Relaxed structures from a DFT study of the aqueous cleavage of the Si-O bond of Si(CH2SiH3)(OH)2-OSiH3 (a cluster model of a low-k film or a silane's monolayer) by F⁻; 3 further explicit waters

They can include metastable forms and fragments. Learned potentials proposed many of the starting structures.

The reactants' complex (1 C, 1 F, 16 H, 6 O and 3 Si atoms, charge -1, singlet), relaxed in B3LYP-D4 in a continuum of water:
27
pbc="F F F"
O 0.369 -1.753 -0.367
Si 0.109 -0.192 -0.764
O -1.435 0.286 -0.491
C 0.486 0.066 -2.554
Si 0.092 1.755 -3.263
O 1.101 0.754 0.176
Si 2.408 1.757 0.146
F 0.182 -2.532 2.042
O 0.279 -0.074 2.933
O -2.369 0.003 2.021
O -2.396 -2.771 2.142
H 0.305 -2.066 0.591
H -1.817 0.195 0.425
H 1.56 -0.136 -2.717
H -0.069 -0.687 -3.141
H -1.375 1.98 -3.323
H 0.688 2.833 -2.428
H 0.638 1.894 -4.638
H 3.289 1.405 1.284
H 1.963 3.164 0.287
H 3.149 1.599 -1.129
H 0.289 -1.037 2.679
H 0.657 0.367 2.152
H -2.529 -0.971 2.059
H -1.495 0.098 2.467
H -2.681 -3.186 1.314
H -1.397 -2.75 2.094

The products' complex (1 C, 1 F, 16 H, 6 O and 3 Si atoms, charge -1, singlet), relaxed in B3LYP-D4 in a continuum of water:
27
pbc="F F F"
O -0.73 0.234 0.643
Si 0.354 1.418 0.434
O 0.53 1.876 -1.123
C 0.011 2.864 1.518
Si -0.321 2.52 3.332
O -1.015 -1.519 -1.179
Si -2.454 -2.025 -1.709
F 1.815 0.816 0.894
O 0.82 -0.29 -2.66
O 0.903 -3.111 -0.336
O 2.858 -1.284 -0.941
H -0.869 -0.48 -0.088
H 0.644 1.138 -1.79
H 0.867 3.559 1.45
H -0.866 3.399 1.11
H -0.474 3.795 4.08
H 0.799 1.758 3.943
H -1.568 1.731 3.502
H -2.642 -3.498 -1.53
H -2.654 -1.75 -3.165
H -3.588 -1.363 -0.994
H 1.635 -0.635 -2.234
H 0.09 -0.797 -2.199
H 0.125 -2.545 -0.633
H 0.766 -3.254 0.612
H 2.752 -0.579 -0.281
H 2.212 -1.979 -0.657

An intermediate (1 C, 1 F, 16 H, 6 O and 3 Si atoms, charge -1, singlet), relaxed in B3LYP-D4 in a continuum of water:
27
pbc="F F F"
O -0.941 0.778 -0.989
Si -0.198 0.222 0.438
O 1.458 -0.171 0.441
C -1.155 0.212 2.056
Si -0.179 -0.48 3.487
O -0.591 -1.437 0.009
Si -1.851 -2.192 -0.683
F 0.334 1.902 0.738
O 2.666 0.643 -1.975
O 0.288 0.01 -3.324
O 1.842 3.218 -1.139
H -0.926 1.743 -1.073
H 1.577 -1.125 0.319
H -1.474 1.229 2.334
H -2.059 -0.411 1.953
H 1.013 0.356 3.791
H 0.299 -1.861 3.207
H -0.998 -0.544 4.73
H -3.158 -1.619 -0.255
H -1.799 -2.13 -2.17
H -1.833 -3.628 -0.294
H 1.919 0.386 -2.562
H 2.353 0.355 -1.088
H -0.224 0.227 -2.507
H 0.136 -0.936 -3.467
H 2.218 2.41 -1.551
H 1.284 2.847 -0.425

A reactant or product on its own (1 C, 10 H, 3 O and 3 Si atoms, singlet), relaxed in B3LYP-D4 in a continuum of water:
17
pbc="F F F"
O -1.014 1.375 -1.493
Si -0.791 0.873 0.06
O -1.756 1.722 1.092
C -1.087 -0.947 0.074
Si -0.085 -1.966 -1.141
O 0.716 1.238 0.562
Si 2.195 0.814 1.136
H -0.946 2.319 -1.699
H -2.714 1.701 0.945
H -0.874 -1.316 1.093
H -2.158 -1.138 -0.118
H 1.363 -1.646 -1.023
H -0.506 -1.691 -2.538
H -0.257 -3.418 -0.878
H 2.598 1.795 2.171
H 2.138 -0.544 1.731
H 3.178 0.829 0.027
